Relaxed structures: Pnma PtGe(101) on Cmcm TiSi2(001)

3 cells of PtGe(101) on 4 of TiSi2(001), with [10-1] along [310]; the film is strained by +2.4% and −0.5% in the plane and −0.4% along its normal. The learned potential PET-MAD placed the film on the substrate, for up to three pairs of terminations. DFT then relaxed up to 6 Å on each side of the interface, with the rest of the substrate held and the rest of the film rigid, and the same atoms of each slab alone.

The interface (36 Ge, 36 Pt, 56 Si and 28 Ti atoms), relaxed in r2SCAN+rVV10:
156
Lattice="5.2836 6.7505 0 -8.806 6.7505 0 0 0 38.4" pbc="T T F"
Si -7.045 7.344 7.405
Si -3.522 7.344 7.405
Si 0 7.344 7.405
Si 3.523 7.344 7.405
Si -3.523 3.375 7.556
Si -0.001 3.375 7.556
Ti -5.282 5.375 7.606
Ti -1.759 5.375 7.606
Ti 1.763 5.375 7.606
Si -5.284 10.126 7.556
Si -1.762 10.126 7.556
Ti -3.521 12.126 7.606
Ti 0.001 1.374 9.289
Si -1.758 3.388 9.264
Si 1.765 3.388 9.264
Si -7.044 5.963 9.323
Si -3.521 5.963 9.323
Si 0.001 5.963 9.323
Si 3.523 5.963 9.323
Ti -5.283 8.125 9.289
Ti -1.76 8.125 9.289
Ti 1.762 8.125 9.289
Si -3.519 10.138 9.264
Si 0.004 10.138 9.264
Si -3.523 3.367 11.079
Si 0 3.367 11.079
Ti -5.283 5.35 11.105
Ti -1.761 5.35 11.105
Ti 1.762 5.349 11.105
Si -7.045 7.563 11.076
Si -3.523 7.563 11.076
Si -0.001 7.563 11.076
Si 3.522 7.563 11.076
Si -5.284 10.118 11.079
Si -1.762 10.118 11.079
Ti -3.522 12.1 11.105
Ti 0 1.392 12.837
Si -1.761 3.379 12.837
Si 1.761 3.379 12.837
Si -7.045 5.962 12.837
Si -3.522 5.962 12.837
Si 0 5.962 12.837
Si 3.522 5.962 12.837
Ti -5.284 8.143 12.837
Ti -1.761 8.143 12.837
Ti 1.761 8.143 12.837
Si -3.522 10.13 12.837
Si 0 10.13 12.837
Si -3.512 3.375 14.629
Si -0.002 3.369 14.634
Ti -5.28 5.363 14.617
Ti -1.756 5.366 14.636
Ti 1.754 5.369 14.636
Si -7.047 7.528 14.606
Si -3.508 7.539 14.609
Si -0.002 7.522 14.627
Si 3.522 7.53 14.605
Si -5.305 10.127 14.627
Si -1.765 10.12 14.596
Ti -3.53 12.115 14.617
Ti -0.001 1.352 16.34
Ti -5.281 8.116 16.342
Si -7.058 5.945 16.375
Si -3.516 5.996 16.426
Si 0.008 5.989 16.446
Si 3.521 5.995 16.431
Ti -1.769 8.137 16.376
Ti 1.776 8.125 16.373
Si -3.53 10.146 16.398
Si -0.026 10.137 16.394
Si -1.746 3.37 16.476
Si 1.743 3.361 16.463
Si -3.587 3.31 18.055
Ti -5.289 5.372 18.105
Si -7.028 7.462 18.149
Si -5.246 10.032 18.078
Si -1.805 10.232 18.095
Si -0.056 3.27 18.248
Ti 1.79 5.341 18.173
Ti -1.767 5.417 18.155
Si 0.186 7.528 18.241
Si -3.676 7.593 18.231
Ti -3.573 12.16 18.197
Si 3.507 7.509 18.268
Pt -1.742 8.31 19.419
Pt -0.871 1.953 20.207
Pt -3.731 4.092 20.25
Pt -6.824 6.387 20.241
Pt 0.288 6.428 20.302
Pt -5.446 10.768 20.254
Ge 1.68 2.188 20.359
Ge -4.254 6.555 20.395
Ge -1.229 4.406 20.473
Ge -0.972 10.559 20.735
Ge -3.987 12.762 20.917
Ge 1.886 8.329 20.968
Ge 1.994 5.443 21.813
Ge -3.811 9.813 21.83
Ge -1.12 7.772 21.879
Ge -0.189 2.642 22.641
Ge -6.108 7.148 22.624
Ge -3.12 4.893 22.652
Pt -3.532 7.438 22.677
Pt 3.581 7.4 22.677
Pt 0.587 9.676 22.735
Pt -2.296 11.832 22.671
Pt -0.533 5.17 22.76
Pt -6.467 9.698 22.754
Pt -2.111 3.169 24.338
Pt -5.035 5.463 24.335
Pt 2.004 5.466 24.321
Pt -7.996 7.656 24.345
Pt -0.937 7.715 24.338
Pt -3.881 9.949 24.322
Ge 1.612 7.958 24.416
Ge -4.257 12.44 24.406
Ge -1.323 10.226 24.452
Ge -0.545 5.2 25.184
Ge -3.48 7.45 25.184
Ge -6.415 9.7 25.184
Ge -0.483 2.268 26.013
Ge -3.418 4.518 26.013
Ge -6.354 6.768 26.013
Ge 2.635 6.255 26.778
Ge -0.301 8.505 26.778
Ge -3.236 10.755 26.778
Pt 1.083 4.282 26.864
Pt -1.853 6.533 26.864
Pt -4.788 8.783 26.864
Pt 2.245 8.758 26.855
Pt -0.69 11.008 26.855
Pt -3.626 13.258 26.855
Pt -0.428 2.335 28.438
Pt -3.364 4.585 28.438
Pt -6.299 6.835 28.438
Pt 0.722 6.831 28.492
Pt -2.213 9.081 28.492
Pt -5.149 11.331 28.492
Ge -0.865 4.801 28.607
Ge -3.801 7.051 28.607
Ge -6.736 9.301 28.607
Ge 2.219 8.752 29.351
Ge -0.717 11.002 29.351
Ge -3.652 13.252 29.351
Ge 2.286 5.847 30.434
Ge -0.649 8.097 30.434
Ge -3.584 10.347 30.434
Pt -0.319 5.501 30.839
Pt -3.254 7.751 30.839
Pt 3.838 7.827 30.848
Pt -6.19 10.001 30.839
Pt 0.903 10.077 30.848
Pt -2.033 12.327 30.848
Ge 0.127 3.049 31.072
Ge -2.808 5.299 31.072
Ge -5.744 7.549 31.072

The strained slab of Pnma PtGe(101) alone (36 Ge and 36 Pt atoms), relaxed in r2SCAN+rVV10:
72
Lattice="5.2836 6.7505 0 -8.806 6.7505 0 0 0 24" pbc="T T F"
Ge -1.154 4.382 6.557
Ge -4.091 6.631 6.559
Ge -7.026 8.882 6.558
Pt -0.689 1.951 6.736
Pt -3.623 4.2 6.736
Pt -6.56 6.451 6.736
Pt 0.391 6.351 6.802
Pt -2.546 8.6 6.805
Pt -5.482 10.851 6.803
Ge 1.937 8.332 7.219
Ge -0.999 10.582 7.219
Ge -3.935 12.833 7.218
Ge 2.048 5.475 8.272
Ge -0.886 7.724 8.272
Ge -3.823 9.975 8.272
Ge -0.184 2.646 8.995
Ge -3.119 4.895 8.995
Ge -6.056 7.145 8.995
Pt 3.547 7.408 9.136
Pt 0.611 9.658 9.136
Pt -2.324 11.908 9.136
Pt -0.638 5.09 9.179
Pt -3.574 7.339 9.179
Pt -6.509 9.59 9.179
Pt 1.971 5.415 10.749
Pt -0.964 7.666 10.749
Pt -3.9 9.916 10.749
Pt -2.14 3.145 10.762
Pt -5.076 5.395 10.761
Pt -8.011 7.646 10.762
Ge 1.592 7.929 10.825
Ge -1.344 10.179 10.824
Ge -4.279 12.429 10.825
Ge -0.554 5.184 11.585
Ge -3.489 7.434 11.585
Ge -6.425 9.684 11.585
Ge -0.492 2.252 12.415
Ge -3.428 4.503 12.415
Ge -6.363 6.753 12.415
Ge 2.625 6.239 13.18
Ge -0.31 8.489 13.18
Ge -3.245 10.739 13.18
Pt 1.073 4.267 13.266
Pt -1.862 6.517 13.266
Pt 2.236 8.742 13.257
Pt -4.797 8.767 13.266
Pt -0.7 10.992 13.257
Pt -3.635 13.242 13.257
Pt -0.438 2.319 14.84
Pt -3.373 4.569 14.84
Pt -6.308 6.819 14.84
Pt 0.713 6.815 14.893
Pt -2.223 9.065 14.893
Pt -5.158 11.316 14.893
Ge -0.875 4.785 15.008
Ge -3.81 7.035 15.008
Ge -6.745 9.285 15.008
Ge 2.21 8.736 15.753
Ge -0.726 10.986 15.753
Ge -3.661 13.236 15.753
Ge 2.277 5.831 16.835
Ge -0.658 8.081 16.835
Ge -3.593 10.332 16.835
Pt -0.328 5.485 17.241
Pt -3.264 7.735 17.241
Pt 3.829 7.811 17.249
Pt -6.199 9.986 17.241
Pt 0.894 10.061 17.249
Pt -2.042 12.312 17.249
Ge 0.118 3.033 17.474
Ge -2.817 5.283 17.474
Ge -5.753 7.533 17.474

The interface (36 Ge, 36 Pt, 56 Si and 28 Ti atoms), relaxed in r2SCAN+rVV10:
156
Lattice="5.2836 6.7505 0 -8.806 6.7505 0 0 0 38.4" pbc="T T F"
Si -7.045 7.344 7.168
Si -3.522 7.344 7.168
Si 0 7.344 7.168
Si 3.523 7.344 7.168
Si -3.523 3.375 7.319
Si -0.001 3.375 7.319
Si -5.284 10.126 7.319
Si -1.762 10.126 7.319
Ti -5.282 5.375 7.368
Ti -1.759 5.375 7.368
Ti 1.763 5.375 7.368
Ti -3.521 12.126 7.368
Si -1.758 3.388 9.026
Si 1.765 3.388 9.026
Si -3.519 10.138 9.026
Si 0.004 10.138 9.026
Ti 0.001 1.374 9.052
Si -7.044 5.963 9.085
Si -3.521 5.963 9.085
Si 0.001 5.963 9.085
Si 3.523 5.963 9.085
Ti -5.283 8.125 9.052
Ti -1.76 8.125 9.052
Ti 1.762 8.125 9.052
Si -3.523 3.367 10.842
Si 0 3.367 10.842
Si -7.045 7.563 10.838
Si -3.523 7.563 10.838
Si -0.001 7.563 10.838
Si 3.522 7.563 10.838
Si -5.284 10.118 10.842
Si -1.762 10.118 10.842
Ti -5.283 5.35 10.867
Ti -1.761 5.35 10.867
Ti 1.762 5.349 10.867
Ti -3.522 12.1 10.867
Ti 0 1.392 12.599
Si -1.761 3.379 12.599
Si 1.761 3.379 12.599
Si -7.045 5.962 12.599
Si -3.522 5.962 12.599
Si 0 5.962 12.599
Si 3.522 5.962 12.599
Ti -5.284 8.143 12.599
Ti -1.761 8.143 12.599
Ti 1.761 8.143 12.599
Si -3.522 10.13 12.599
Si 0 10.13 12.599
Si -3.527 3.364 14.374
Si -0.01 3.378 14.381
Ti -5.284 5.366 14.379
Ti -1.759 5.366 14.389
Ti 1.764 5.363 14.379
Si -7.035 7.54 14.369
Si -3.53 7.527 14.381
Si 0.015 7.536 14.375
Si 3.507 7.527 14.38
Si -5.279 10.117 14.379
Si -1.757 10.128 14.385
Ti -3.521 12.121 14.408
Ti -0.009 1.369 16.107
Ti -5.293 8.123 16.13
Ti -1.751 8.125 16.118
Ti 1.757 8.123 16.141
Si -1.811 3.377 16.194
Si 1.759 3.389 16.184
Si -3.534 5.944 16.169
Si -7.028 6.018 16.194
Si 0.027 5.981 16.18
Si 3.504 5.997 16.206
Si -3.497 10.133 16.198
Si 0.006 10.148 16.198
Si -0.022 3.283 17.786
Si -5.29 10.238 17.846
Ti -1.712 5.353 17.884
Si -3.374 7.451 17.939
Si -1.726 10.03 17.873
Ti -3.474 12.133 17.916
Si -3.573 3.445 17.964
Ti -5.31 5.428 17.964
Ti 1.734 5.378 17.965
Si -0.116 7.546 17.994
Si 3.668 7.515 18.025
Si -7.27 7.493 18.061
Pt -5.309 8.276 19.128
Pt 1.789 8.216 19.246
Pt 0.007 3.932 19.973
Pt 3.905 6.268 20.004
Pt -3.087 6.368 20.018
Pt -1.678 10.758 20.047
Ge 2.544 3.99 20.173
Ge -0.524 6.392 20.154
Ge -3.234 8.863 20.292
Ge 0.457 1.392 20.421
Ge -2.53 3.737 20.395
Ge -5.562 5.989 20.642
Ge -3.125 12.19 21.683
Ge 2.741 7.706 21.785
Ge -0.162 9.88 22.137
Pt -0.932 2.864 22.339
Pt -3.828 5.043 22.321
Pt -6.848 7.329 22.305
Pt 0.3 7.417 22.27
Pt 3.236 5.038 22.368
Pt -2.708 9.745 22.468
Ge -2.269 7.109 22.845
Ge 0.674 4.87 22.875
Ge -5.263 9.305 22.929
Ge 0.727 1.987 23.944
Ge -5.125 6.467 23.929
Ge -2.143 4.248 23.964
Ge 3.929 6.019 24.542
Ge 1.002 8.239 24.535
Pt -0.579 6.257 24.749
Pt -3.549 8.468 24.741
Ge -1.925 10.538 24.651
Pt -1.768 1.751 24.799
Pt -4.665 3.993 24.786
Pt 2.341 3.988 24.76
Pt -7.628 6.266 24.815
Pt 2.039 6.615 26.322
Pt -0.896 8.865 26.322
Pt -3.831 11.115 26.322
Pt 0.883 2.117 26.395
Pt -2.052 4.367 26.395
Pt -4.988 6.617 26.395
Ge 0.477 4.621 26.483
Ge -2.458 6.871 26.483
Ge -5.393 9.121 26.483
Ge -1.685 1.851 27.218
Ge -4.621 4.101 27.218
Ge -7.556 6.351 27.218
Ge 3.666 5.696 28.076
Ge 0.73 7.946 28.076
Ge -2.205 10.197 28.076
Pt 1.163 5.479 28.81
Pt -1.772 7.729 28.81
Pt -4.708 9.98 28.81
Pt -0.092 0.891 28.879
Ge 1.498 2.913 28.863
Pt -3.027 3.141 28.879
Ge -1.437 5.164 28.863
Pt -5.963 5.391 28.879
Ge -4.373 7.414 28.863
Pt -0.39 3.505 30.343
Pt -3.326 5.755 30.343
Pt -6.261 8.006 30.343
Pt 3.7 5.717 30.527
Pt 0.764 7.967 30.527
Pt -2.171 10.217 30.527
Ge -1.946 1.527 30.737
Ge -4.881 3.778 30.737
Ge -7.816 6.028 30.737
Ge 1.146 5.477 31.302
Ge -1.789 7.727 31.302
Ge -4.725 9.978 31.302

The strained slab of Pnma PtGe(101) alone (36 Ge and 36 Pt atoms), relaxed in r2SCAN+rVV10:
72
Lattice="5.2836 6.7505 0 -8.806 6.7505 0 0 0 25.6" pbc="T T F"
Ge 3.272 5.211 7.112
Ge 0.336 7.462 7.112
Ge -2.599 9.712 7.112
Ge 1.105 2.413 7.619
Ge -1.831 4.663 7.619
Ge -4.766 6.913 7.619
Pt 0.751 4.962 7.868
Pt -2.184 7.213 7.868
Pt -5.12 9.463 7.868
Pt -0.45 0.438 8.012
Pt -3.386 2.688 8.012
Pt -6.321 4.939 8.012
Pt -0.797 3.002 9.477
Pt -3.733 5.253 9.477
Pt -6.668 7.503 9.477
Ge 2.925 7.749 9.48
Ge -0.01 9.999 9.48
Ge -2.946 12.249 9.48
Pt 3.303 5.22 9.62
Pt 0.367 7.47 9.62
Pt -2.568 9.721 9.62
Ge 0.754 4.963 10.297
Ge -2.181 7.213 10.297
Ge -5.117 9.463 10.297
Ge 0.825 2.073 11.163
Ge -2.111 4.323 11.163
Ge -5.046 6.574 11.163
Ge 3.969 6.072 11.899
Ge 1.033 8.322 11.899
Ge -1.902 10.572 11.899
Pt -1.704 1.827 12.01
Pt -4.639 4.077 12.01
Pt 2.389 4.061 12.03
Pt -7.575 6.327 12.01
Pt -0.547 6.311 12.03
Pt -3.482 8.562 12.03
Pt 0.89 2.134 13.642
Pt -2.045 4.384 13.642
Pt -4.981 6.634 13.642
Pt 2.047 6.632 13.569
Pt -0.889 8.882 13.569
Pt -3.824 11.132 13.569
Ge 0.485 4.638 13.73
Ge -2.451 6.888 13.73
Ge -5.386 9.138 13.73
Ge -1.678 1.868 14.465
Ge -4.614 4.118 14.465
Ge -7.549 6.368 14.465
Ge 3.673 5.713 15.323
Ge 0.738 7.963 15.323
Ge -2.198 10.213 15.323
Pt -0.085 0.907 16.126
Ge 1.505 2.93 16.11
Pt -3.02 3.158 16.126
Ge -1.43 5.18 16.11
Pt -5.955 5.408 16.126
Pt 1.17 5.496 16.057
Ge -4.366 7.431 16.11
Pt -1.765 7.746 16.057
Pt -4.701 9.996 16.057
Pt -0.383 3.522 17.59
Pt -3.319 5.772 17.59
Pt -6.254 8.023 17.59
Pt 3.707 5.734 17.774
Pt 0.771 7.984 17.774
Pt -2.164 10.234 17.774
Ge -1.939 1.544 17.985
Ge -4.874 3.795 17.985
Ge -7.809 6.045 17.985
Ge 1.153 5.494 18.549
Ge -1.782 7.744 18.549
Ge -4.718 9.995 18.549
